Relaxed crystal structures

La3Ir2O (C2/c), relaxed in r2SCAN:
{"group": "C2/c", "cell": {"a": 11.905, "b": 6.365, "c": 7.71, "beta": 102.29}, "sites": [["La", "4e", 0, 0.0783, 0.25], ["La", "8f", 0.1552, 0.4085, 0.6495], ["Ir", "8f", 0.18, 0.0986, 0.0313], ["O", "4e", 0, 0.4447, 0.25]]}

Zr7Ir3 (P63mc), relaxed in r2SCAN:
{"group": "P6_3mc", "cell": {"a": 9.231, "c": 5.743}, "sites": [["Zr", "2b", "1/3", "2/3", 0], ["Zr", "6c", 0.1322, 0.8678, 0.195], ["Zr", "6c", 0.4633, 0.5367, 0.4885], ["Ir", "6c", 0.1891, 0.8109, 0.745]]}

Th3IrTe2 (C2/m), relaxed in r2SCAN:
{"group": "C2/m", "cell": {"a": 7.612, "b": 13.148, "c": 7.896, "beta": 108.86}, "sites": [["Th", "4i", 0.299, 0, 0.7938], ["Th", "8j", 0.2448, 0.3153, 0.7912], ["Ir", "4g", 0, 0.3324, 0], ["Te", "2a", 0, 0, 0], ["Te", "2d", 0, 0.5, 0.5], ["Te", "4h", 0, 0.1547, 0.5]]}

Th3IrTe2 (P4/mmm), relaxed in r2SCAN:
{"group": "P4/mmm", "cell": {"a": 3.681, "c": 11.934}, "sites": [["Ir", "1a", 0, 0, 0], ["Te", "2g", 0, 0, 0.3338], ["Th", "2h", 0.5, 0.5, 0.1441], ["Th", "1d", 0.5, 0.5, 0.5]]}

Ir3Ge7 (Im-3m), relaxed in PBEsol:
{"group": "Im-3m", "cell": {"a": 8.677}, "sites": [["Ir", "12e", 0.3402, 0, 0], ["Ge", "12d", 0.25, 0, 0.5], ["Ge", "16f", 0.1674, 0.1674, 0.1674]]}
